Relaxed structures from a DFT study of Mg on Rh's site at the antiphase boundary on (110) in RhAl (Pm-3m)

They can include metastable forms and reference structures, such as a clean host or a free molecule. Learned potentials proposed many of the starting structures, and made any amorphous part.

A guest at one site (Al66MgRh65), relaxed in r2SCAN:
132
Lattice="0 8.4251 0 -8.9361 0 0 -1.4894 0.828 23.3657" pbc="T T T"
Rh -8.933 1.666 0.919
Rh -5.955 1.667 0.918
Rh -2.976 1.667 0.918
Al -7.444 3.773 0.92
Al -4.466 3.773 0.919
Al -1.486 3.773 0.918
Rh -8.933 5.879 0.919
Rh -5.955 5.88 0.919
Rh -2.976 5.879 0.917
Al -7.444 7.985 0.923
Al -4.465 7.985 0.922
Al -1.487 7.985 0.922
Al -7.445 1.665 3.031
Al -4.467 1.664 3.029
Al -1.487 1.664 3.029
Rh -8.934 3.773 3.015
Rh -5.955 3.773 3.015
Rh -2.976 3.774 3.011
Al -7.445 5.88 3.03
Al -4.465 5.881 3.028
Al -1.488 5.881 3.028
Rh -8.933 7.985 3.019
Rh -5.956 7.986 3.018
Rh -2.976 7.986 3.017
Rh -8.936 1.664 5.114
Rh -5.955 1.664 5.114
Rh -2.977 1.662 5.111
Al -7.446 3.77 5.126
Al -4.454 3.771 5.12
Al -1.501 3.771 5.12
Rh -8.937 5.881 5.114
Rh -5.955 5.881 5.114
Rh -2.978 5.883 5.113
Al -7.445 7.986 5.14
Al -4.469 7.984 5.14
Al -1.486 7.984 5.14
Rh -8.957 3.759 7.167
Rh -5.936 3.759 7.167
Rh -2.979 3.759 7.192
Al -7.445 5.883 7.249
Rh -8.935 7.984 7.212
Rh -5.957 7.984 7.212
Rh -2.978 7.977 7.202
Al -7.445 1.65 7.27
Al -4.461 1.655 7.271
Al -1.493 1.655 7.271
Al -4.46 5.869 7.269
Al -1.495 5.869 7.269
Al -7.447 3.775 9.157
Rh -8.933 1.621 9.34
Rh -5.954 1.62 9.341
Rh -2.976 1.595 9.312
Rh -8.93 5.805 9.295
Rh -5.959 5.804 9.295
Rh -2.976 5.775 9.312
Al -4.472 3.707 9.393
Al -1.484 3.707 9.393
Al -7.446 7.943 9.4
Al -4.445 7.91 9.371
Al -1.511 7.91 9.371
Mg -7.442 2.447 11.509
Al -2.973 0.497 11.608
Al -2.973 4.614 11.613
Al -9.02 4.762 11.621
Al -5.863 4.762 11.62
Al -9.051 8.755 11.608
Al -5.833 8.754 11.609
Rh -4.55 2.581 11.723
Rh -1.403 2.581 11.725
Rh -7.443 6.783 11.697
Rh -4.411 6.779 11.708
Rh -1.538 6.778 11.709
Al -2.975 2.506 13.722
Rh -7.441 4.557 13.723
Al -8.927 6.721 13.734
Al -5.957 6.721 13.733
Rh -7.441 8.874 13.731
Al -8.975 2.501 13.807
Al -5.909 2.501 13.808
Rh -4.46 4.609 13.806
Rh -1.486 4.609 13.806
Al -2.974 6.716 13.764
Rh -4.455 8.824 13.807
Rh -1.491 8.824 13.807
Rh -7.442 2.495 15.878
Rh -4.453 2.495 15.904
Rh -1.494 2.495 15.904
Al -8.923 4.604 15.853
Al -5.962 4.604 15.853
Al -2.974 4.604 15.871
Rh -7.442 6.709 15.868
Rh -4.47 6.707 15.883
Rh -1.478 6.707 15.883
Al -8.925 8.813 15.854
Al -5.96 8.813 15.854
Al -2.974 8.813 15.873
Al -8.932 2.494 17.973
Al -5.953 2.494 17.972
Al -2.975 2.494 17.987
Rh -7.443 4.599 17.975
Rh -4.466 4.602 17.983
Rh -1.484 4.602 17.983
Al -8.93 6.707 17.969
Al -5.956 6.707 17.969
Al -2.975 6.706 17.97
Rh -7.443 8.816 17.977
Rh -4.466 8.81 17.983
Rh -1.484 8.81 17.983
Rh -7.443 2.495 20.082
Rh -4.466 2.493 20.082
Rh -1.485 2.493 20.082
Al -8.932 4.601 20.077
Al -5.955 4.601 20.077
Al -2.975 4.601 20.077
Rh -7.444 6.706 20.077
Rh -4.465 6.706 20.08
Rh -1.486 6.706 20.08
Al -8.932 8.812 20.078
Al -5.955 8.813 20.078
Al -2.975 8.811 20.078
Al -8.933 2.494 22.184
Al -5.955 2.494 22.184
Al -2.975 2.494 22.183
Rh -7.444 4.602 22.182
Rh -4.465 4.6 22.181
Rh -1.486 4.601 22.182
Al -8.933 6.707 22.182
Al -5.955 6.707 22.182
Al -2.976 6.707 22.182
Rh -7.444 8.812 22.182
Rh -4.465 8.813 22.183
Rh -1.486 8.812 22.183

A guest at one site (Al66MgRh65), relaxed in r2SCAN:
132
Lattice="0 8.4251 0 -8.9361 0 0 -1.4894 0.828 23.3657" pbc="T T T"
Rh -8.933 1.666 0.921
Rh -5.955 1.667 0.922
Rh -2.976 1.666 0.92
Al -7.444 3.772 0.925
Al -4.465 3.772 0.925
Al -1.486 3.772 0.924
Rh -8.933 5.878 0.921
Rh -5.955 5.878 0.922
Rh -2.976 5.878 0.922
Al -7.444 7.984 0.926
Al -4.465 7.984 0.926
Al -1.487 7.984 0.925
Al -7.444 1.664 3.03
Al -4.465 1.664 3.029
Al -1.487 1.664 3.029
Rh -8.934 3.771 3.018
Rh -5.955 3.771 3.018
Rh -2.976 3.771 3.017
Al -7.444 5.875 3.032
Al -4.466 5.876 3.032
Al -1.487 5.876 3.031
Rh -8.933 7.983 3.017
Rh -5.955 7.983 3.017
Rh -2.976 7.983 3.017
Rh -8.935 1.662 5.11
Rh -5.955 1.661 5.11
Rh -2.977 1.661 5.109
Al -7.445 3.768 5.137
Al -4.465 3.768 5.137
Al -1.488 3.767 5.137
Rh -8.934 5.873 5.113
Rh -5.956 5.873 5.113
Rh -2.977 5.874 5.112
Al -7.445 7.977 5.135
Al -4.468 7.977 5.134
Al -1.485 7.977 5.134
Al -7.444 1.649 7.245
Rh -8.934 3.76 7.193
Rh -5.955 3.76 7.193
Rh -2.977 3.759 7.195
Rh -8.934 7.965 7.192
Rh -5.956 7.965 7.192
Rh -2.977 7.967 7.187
Al -4.459 1.651 7.255
Al -1.493 1.651 7.255
Al -7.444 5.863 7.269
Al -4.466 5.859 7.266
Al -1.486 5.859 7.266
Rh -8.934 1.595 9.267
Rh -5.951 1.594 9.266
Rh -2.975 1.578 9.295
Rh -8.936 5.791 9.31
Rh -5.95 5.79 9.311
Rh -2.975 5.788 9.303
Al -4.449 7.905 9.347
Al -1.505 7.905 9.347
Al -7.445 3.698 9.361
Al -4.464 3.699 9.381
Al -1.489 3.699 9.38
Al -7.445 7.912 9.368
Al -9.017 0.46 11.476
Al -5.869 0.461 11.476
Al -2.974 0.462 11.609
Al -8.936 4.669 11.608
Al -5.948 4.668 11.608
Al -2.975 4.673 11.598
Rh -7.445 2.54 11.724
Rh -4.462 2.58 11.693
Rh -1.49 2.581 11.693
Rh -7.444 6.826 11.745
Rh -4.475 6.804 11.687
Rh -1.478 6.803 11.688
Al -2.975 2.477 13.728
Al -8.997 2.598 13.732
Al -5.89 2.598 13.732
Al -8.994 6.629 13.739
Al -5.892 6.629 13.739
Al -2.976 6.752 13.724
Mg -7.443 8.82 13.688
Rh -7.443 4.611 13.797
Rh -4.43 4.617 13.803
Rh -1.519 4.617 13.803
Rh -4.522 8.824 13.804
Rh -1.426 8.824 13.803
Rh -7.443 6.741 15.85
Al -2.975 8.818 15.847
Rh -7.443 2.466 15.85
Rh -4.462 2.494 15.886
Rh -1.488 2.494 15.886
Al -8.925 4.605 15.872
Al -5.962 4.605 15.872
Al -2.975 4.605 15.877
Rh -4.461 6.713 15.888
Rh -1.49 6.714 15.887
Al -8.975 8.817 15.934
Al -5.91 8.817 15.934
Al -8.926 2.501 17.971
Al -5.961 2.501 17.971
Al -2.975 2.498 17.976
Rh -7.443 4.606 17.994
Rh -4.468 4.602 17.982
Rh -1.483 4.602 17.982
Al -8.927 6.706 17.971
Al -5.96 6.707 17.971
Al -2.975 6.707 17.977
Rh -7.443 8.816 17.984
Rh -4.454 8.815 18.002
Rh -1.496 8.815 18.002
Rh -7.444 2.491 20.087
Rh -4.465 2.498 20.084
Rh -1.486 2.497 20.084
Al -8.931 4.603 20.084
Al -5.956 4.603 20.084
Al -2.975 4.602 20.082
Rh -7.444 6.716 20.088
Rh -4.466 6.705 20.085
Rh -1.486 6.705 20.084
Al -8.933 8.815 20.086
Al -5.954 8.815 20.086
Al -2.975 8.814 20.096
Al -8.933 2.495 22.187
Al -5.955 2.495 22.186
Al -2.976 2.496 22.186
Rh -7.444 4.602 22.186
Rh -4.465 4.601 22.186
Rh -1.486 4.601 22.186
Al -8.933 6.707 22.187
Al -5.955 6.708 22.187
Al -2.976 6.706 22.186
Rh -7.444 8.814 22.192
Rh -4.466 8.813 22.188
Rh -1.486 8.813 22.188

A guest at one site (Al66MgRh65), relaxed in r2SCAN:
132
Lattice="0 8.4251 0 -8.9361 0 0 -1.4894 0.828 23.3657" pbc="T T T"
Rh -8.933 1.666 0.925
Rh -5.955 1.666 0.931
Rh -2.977 1.666 0.925
Al -7.444 3.772 0.928
Al -4.465 3.772 0.929
Al -1.487 3.773 0.927
Rh -8.934 5.879 0.924
Rh -5.955 5.879 0.926
Rh -2.976 5.879 0.924
Al -7.444 7.985 0.929
Al -4.465 7.985 0.929
Al -1.487 7.984 0.927
Al -7.445 1.665 3.036
Al -4.466 1.665 3.036
Al -1.487 1.665 3.034
Rh -8.934 3.772 3.02
Rh -5.955 3.773 3.021
Rh -2.976 3.772 3.019
Al -7.445 5.877 3.035
Al -4.466 5.877 3.035
Al -1.487 5.877 3.035
Rh -8.934 7.984 3.02
Rh -5.955 7.984 3.022
Rh -2.976 7.984 3.02
Rh -8.935 1.663 5.113
Rh -5.956 1.663 5.114
Rh -2.977 1.664 5.113
Al -7.445 3.768 5.141
Al -4.467 3.768 5.14
Al -1.487 3.768 5.14
Rh -8.934 5.876 5.114
Rh -5.956 5.875 5.114
Rh -2.977 5.875 5.112
Al -7.445 7.98 5.142
Al -4.466 7.98 5.141
Al -1.487 7.98 5.14
Rh -8.934 3.757 7.195
Rh -5.956 3.757 7.195
Rh -2.977 3.759 7.193
Rh -8.935 7.97 7.195
Rh -5.956 7.97 7.195
Rh -2.977 7.969 7.192
Al -4.467 1.65 7.263
Al -7.444 1.65 7.266
Al -1.486 1.65 7.263
Al -7.444 5.863 7.267
Al -4.464 5.864 7.264
Al -1.488 5.864 7.264
Rh -8.934 1.577 9.296
Rh -5.953 1.576 9.296
Rh -2.975 1.572 9.287
Rh -8.938 5.79 9.294
Rh -5.948 5.79 9.294
Rh -2.975 5.796 9.296
Al -7.445 3.702 9.376
Al -4.463 3.703 9.369
Al -1.491 3.703 9.369
Al -7.445 7.912 9.37
Al -4.467 7.912 9.379
Al -1.487 7.913 9.379
Al -8.929 0.457 11.6
Al -5.956 0.457 11.6
Al -2.974 0.453 11.596
Al -8.933 4.672 11.598
Al -5.951 4.672 11.599
Al -2.974 4.684 11.596
Rh -7.445 2.582 11.672
Rh -4.441 2.584 11.654
Rh -1.512 2.585 11.654
Rh -7.445 6.785 11.668
Rh -4.472 6.797 11.686
Rh -1.48 6.798 11.687
Al -8.991 2.511 13.63
Al -5.896 2.511 13.631
Al -2.975 2.511 13.73
Al -8.922 6.724 13.71
Al -5.964 6.724 13.71
Al -2.975 6.724 13.714
Rh -7.442 4.598 13.815
Rh -4.458 4.617 13.786
Rh -1.49 4.618 13.786
Rh -7.442 8.845 13.818
Rh -4.459 8.828 13.79
Rh -1.489 8.827 13.79
Mg -7.443 2.495 15.822
Rh -4.513 2.496 15.882
Rh -1.435 2.496 15.882
Al -2.975 4.572 15.853
Al -8.982 4.679 15.856
Al -5.904 4.679 15.855
Rh -7.443 6.708 15.881
Rh -4.438 6.709 15.885
Rh -1.511 6.709 15.884
Al -8.98 8.741 15.858
Al -5.905 8.741 15.858
Al -2.975 8.848 15.855
Al -8.973 2.494 18.034
Al -5.913 2.495 18.035
Al -2.976 2.495 17.953
Rh -7.444 4.583 17.965
Rh -4.461 4.599 17.986
Rh -1.489 4.599 17.986
Al -8.921 6.707 17.983
Al -5.966 6.707 17.983
Al -2.975 6.706 17.977
Rh -7.444 8.831 17.965
Rh -4.461 8.812 17.987
Rh -1.49 8.812 17.987
Rh -7.443 2.494 20.088
Rh -4.455 2.493 20.102
Rh -1.495 2.493 20.102
Al -8.925 4.605 20.081
Al -5.962 4.605 20.081
Al -2.975 4.602 20.083
Rh -7.443 6.707 20.111
Rh -4.466 6.705 20.084
Rh -1.485 6.706 20.084
Al -8.926 8.808 20.081
Al -5.961 8.808 20.081
Al -2.975 8.81 20.083
Al -8.933 2.494 22.193
Al -5.955 2.494 22.192
Al -2.976 2.494 22.201
Rh -7.444 4.592 22.195
Rh -4.465 4.602 22.188
Rh -1.486 4.602 22.188
Al -8.931 6.706 22.193
Al -5.956 6.706 22.193
Al -2.976 6.706 22.188
Rh -7.444 8.821 22.196
Rh -4.465 8.81 22.188
Rh -1.486 8.811 22.188

A guest at one site (Al66MgRh65), relaxed in r2SCAN:
132
Lattice="0 8.4251 0 -8.9361 0 0 -1.4894 0.828 23.3657" pbc="T T T"
Rh -8.944 1.667 0.941
Rh -5.955 1.667 0.931
Rh -2.965 1.667 0.941
Al -7.437 3.777 0.929
Al -4.473 3.777 0.929
Al -1.487 3.776 0.931
Rh -8.933 5.879 0.928
Rh -2.976 5.879 0.928
Al -7.437 7.98 0.929
Al -4.473 7.98 0.929
Al -1.487 7.982 0.931
Rh -5.954 5.879 0.954
Al -7.444 1.665 3.044
Al -4.467 1.665 3.043
Rh -8.934 3.773 3.025
Rh -5.955 3.767 3.032
Rh -2.976 3.773 3.025
Al -7.444 5.878 3.045
Al -4.467 5.878 3.045
Al -1.487 5.878 3.04
Rh -8.934 7.984 3.025
Rh -5.955 7.991 3.032
Rh -2.976 7.984 3.025
Al -1.487 1.665 3.052
Rh -8.934 1.663 5.121
Rh -5.956 1.663 5.125
Rh -2.978 1.663 5.121
Al -7.445 3.768 5.149
Al -4.466 3.768 5.149
Al -1.487 3.768 5.148
Rh -8.935 5.876 5.12
Rh -5.956 5.876 5.122
Rh -2.977 5.876 5.12
Al -7.445 7.98 5.149
Al -4.466 7.981 5.149
Al -1.487 7.98 5.148
Rh -8.935 3.757 7.202
Rh -5.956 3.757 7.203
Rh -2.977 3.757 7.202
Rh -8.935 7.969 7.202
Rh -5.956 7.969 7.203
Rh -2.977 7.969 7.202
Al -7.444 1.65 7.274
Al -4.465 1.65 7.274
Al -1.487 1.65 7.272
Al -7.444 5.863 7.274
Al -4.465 5.862 7.273
Al -1.487 5.862 7.273
Rh -8.934 1.576 9.301
Rh -5.953 1.576 9.302
Rh -2.974 1.576 9.303
Rh -8.933 5.789 9.302
Rh -5.953 5.789 9.303
Rh -2.975 5.788 9.302
Al -7.445 3.699 9.384
Al -4.466 3.699 9.384
Al -1.487 3.7 9.384
Al -7.445 7.912 9.385
Al -4.466 7.912 9.386
Al -1.488 7.911 9.386
Al -8.932 0.461 11.602
Al -5.953 0.46 11.602
Al -2.974 0.46 11.604
Al -8.931 4.673 11.602
Al -5.954 4.674 11.603
Al -2.974 4.674 11.604
Rh -7.444 2.582 11.68
Rh -4.467 2.584 11.683
Rh -1.485 2.584 11.683
Rh -7.445 6.797 11.682
Rh -4.465 6.796 11.686
Rh -1.487 6.796 11.686
Al -8.932 2.51 13.713
Al -5.955 2.51 13.713
Al -2.975 2.51 13.704
Al -8.931 6.722 13.713
Al -5.956 6.722 13.712
Al -2.975 6.723 13.716
Rh -7.442 4.609 13.779
Rh -4.464 4.616 13.787
Rh -1.485 4.616 13.787
Rh -7.442 8.833 13.78
Rh -4.463 8.827 13.787
Rh -1.485 8.827 13.787
Al -8.925 4.609 15.844
Al -5.961 4.609 15.843
Al -2.975 4.608 15.842
Rh -7.442 6.709 15.847
Al -8.925 8.812 15.844
Al -5.961 8.812 15.844
Al -2.975 8.814 15.843
Rh -7.443 2.496 15.865
Rh -4.453 2.497 15.856
Rh -1.497 2.496 15.856
Rh -4.463 6.709 15.871
Rh -1.485 6.709 15.871
Al -8.976 2.494 17.891
Al -5.911 2.494 17.892
Al -8.918 6.707 17.942
Al -5.968 6.707 17.942
Al -2.975 2.495 17.973
Rh -7.443 4.587 17.986
Rh -4.459 4.605 17.966
Rh -1.491 4.605 17.967
Al -2.975 6.707 17.951
Rh -7.443 8.824 17.987
Rh -4.459 8.807 17.967
Rh -1.49 8.807 17.967
Mg -7.444 2.494 20.068
Rh -4.505 2.493 20.077
Rh -1.446 2.493 20.077
Al -2.975 4.569 20.072
Al -8.976 4.664 20.073
Al -5.911 4.664 20.072
Rh -7.444 6.706 20.076
Rh -4.443 6.706 20.077
Rh -1.508 6.706 20.077
Al -8.975 8.749 20.073
Al -5.912 8.749 20.073
Al -2.976 8.844 20.072
Al -8.975 2.494 22.248
Al -5.912 2.494 22.249
Al -2.976 2.494 22.168
Rh -7.444 4.589 22.172
Rh -4.46 4.605 22.191
Rh -1.492 4.605 22.191
Al -8.919 6.707 22.2
Al -5.969 6.707 22.2
Al -2.976 6.707 22.192
Rh -7.444 8.824 22.173
Rh -4.46 8.808 22.191
Rh -1.492 8.808 22.191

A guest at one site (Al66MgRh65), relaxed in r2SCAN:
132
Lattice="0 8.4251 0 -8.9361 0 0 -1.4894 0.828 23.3657" pbc="T T T"
Rh -8.939 1.672 0.929
Rh -5.955 1.655 0.909
Rh -2.971 1.672 0.929
Al -7.43 3.772 0.942
Al -4.479 3.773 0.942
Al -1.486 3.773 0.934
Rh -8.939 5.874 0.929
Rh -5.955 5.891 0.909
Rh -2.971 5.874 0.929
Al -1.487 7.985 0.911
Al -7.487 7.985 0.991
Al -4.422 7.985 0.991
Al -7.437 1.67 3.04
Al -4.473 1.67 3.04
Al -1.487 1.668 3.042
Rh -8.934 3.773 3.027
Rh -2.976 3.773 3.027
Al -7.437 5.873 3.04
Al -4.473 5.873 3.04
Al -1.487 5.875 3.042
Rh -8.944 7.985 3.041
Rh -5.955 7.985 3.031
Rh -2.965 7.985 3.041
Rh -5.955 3.773 3.052
Rh -8.934 1.664 5.122
Rh -5.955 1.658 5.129
Rh -2.977 1.664 5.122
Rh -8.934 5.875 5.122
Rh -5.956 5.882 5.129
Rh -2.977 5.875 5.122
Al -7.444 3.768 5.155
Al -4.467 3.768 5.155
Al -1.487 3.768 5.151
Al -7.444 7.98 5.154
Al -4.467 7.98 5.154
Al -1.487 7.98 5.163
Rh -8.935 3.757 7.205
Rh -5.956 3.757 7.208
Rh -2.977 3.757 7.205
Rh -8.934 7.97 7.207
Rh -5.955 7.97 7.211
Rh -2.978 7.97 7.207
Al -7.444 1.65 7.277
Al -4.465 1.65 7.277
Al -1.487 1.65 7.276
Al -7.444 5.863 7.277
Al -4.465 5.863 7.276
Al -1.487 5.862 7.275
Rh -8.932 1.576 9.306
Rh -5.953 1.577 9.307
Rh -2.975 1.577 9.306
Rh -8.933 5.789 9.305
Rh -5.953 5.788 9.307
Rh -2.975 5.788 9.306
Al -7.445 3.699 9.388
Al -4.466 3.699 9.389
Al -1.487 3.699 9.388
Al -7.444 7.911 9.39
Al -4.466 7.912 9.391
Al -1.488 7.911 9.389
Al -8.932 0.461 11.604
Al -5.954 0.461 11.604
Al -2.974 0.461 11.606
Al -8.933 4.674 11.605
Al -5.953 4.673 11.606
Al -2.975 4.674 11.606
Rh -7.445 2.584 11.688
Rh -4.465 2.584 11.689
Rh -1.488 2.584 11.688
Rh -7.445 6.795 11.688
Rh -4.466 6.796 11.689
Rh -1.488 6.796 11.689
Al -8.933 2.51 13.718
Al -5.955 2.51 13.718
Al -2.975 2.51 13.719
Al -8.933 6.722 13.718
Al -5.955 6.723 13.718
Al -2.976 6.722 13.719
Rh -7.442 4.616 13.787
Rh -4.464 4.616 13.789
Rh -1.485 4.615 13.789
Rh -7.443 8.828 13.784
Rh -4.465 8.828 13.788
Rh -1.484 8.828 13.787
Al -8.931 4.604 15.84
Al -5.955 4.604 15.84
Al -2.975 4.605 15.843
Al -8.931 8.817 15.841
Al -5.955 8.817 15.84
Al -2.975 8.817 15.832
Rh -7.443 2.491 15.866
Rh -4.464 2.497 15.872
Rh -1.485 2.498 15.872
Rh -7.443 6.715 15.866
Rh -4.464 6.708 15.872
Rh -1.485 6.708 15.872
Rh -7.443 4.6 17.943
Al -8.925 2.499 17.955
Al -5.961 2.499 17.955
Al -2.975 2.498 17.953
Rh -4.465 4.6 17.967
Rh -1.486 4.6 17.967
Al -8.925 6.702 17.955
Al -5.961 6.702 17.955
Al -2.975 6.704 17.953
Rh -7.443 8.812 17.964
Rh -4.454 8.813 17.954
Rh -1.497 8.812 17.954
Al -8.976 8.812 20.003
Al -5.911 8.812 20.004
Rh -7.443 2.481 20.085
Rh -4.46 2.498 20.066
Rh -1.491 2.498 20.066
Al -8.919 4.6 20.053
Al -5.968 4.6 20.053
Al -2.976 4.6 20.06
Rh -7.443 6.717 20.085
Rh -4.46 6.701 20.066
Rh -1.491 6.701 20.066
Al -2.975 8.812 20.084
Al -2.976 2.463 22.18
Al -8.976 2.557 22.18
Al -5.912 2.557 22.18
Rh -7.444 4.6 22.18
Rh -4.443 4.6 22.18
Rh -1.509 4.6 22.18
Al -8.976 6.643 22.18
Al -5.912 6.643 22.18
Al -2.976 6.738 22.18
Mg -7.444 8.813 22.18
Rh -4.505 8.813 22.18
Rh -1.447 8.813 22.18
